Relaxed surfaces of AcPtP (P213)

Miller indices refer to the conventional cell with roughly a = 6.5 Å. A slab's termination, or an adsorbate's site, needn't be the most stable one. Unless it was free, the lattice is the bulk crystal's, which may come from another functional.

A (110) slab with N added as an adsorbate (Ac8NP8Pt8), relaxed in RPBE with the first 13 atoms held:
25
Lattice="6.5718 0 0 0 9.294 0 0 0 24.3866" pbc="T T F"
Ac 3.812 6.839 6.842
Ac 2.642 1.564 7.512
P 4.446 3.96 7.474
P 5.281 0.028 7.783
Pt 0.511 7.838 7.822
Pt 5.937 2.255 8.354
Pt 2.714 4.55 9.097
P 2.202 6.912 9.235
Ac 6.095 5.383 9.687
Pt 3.95 8.509 9.733
P 1.206 2.811 9.825
Ac 0.638 9.264 10.659
Ac 3.924 2.354 11.227
Pt 0.573 3.149 12.09
P 4.451 8.752 12.101
Ac 2.728 6.134 12.233
P 5.416 4.7 12.663
Pt 5.94 7 12.792
Pt 2.569 0.05 13.455
P 2.044 2.317 13.801
Pt 3.965 3.57 14.232
P 1.091 7.702 14.313
Ac 5.824 0.921 14.569
Ac 0.492 4.59 15.193
N 5.412 3.062 15.656
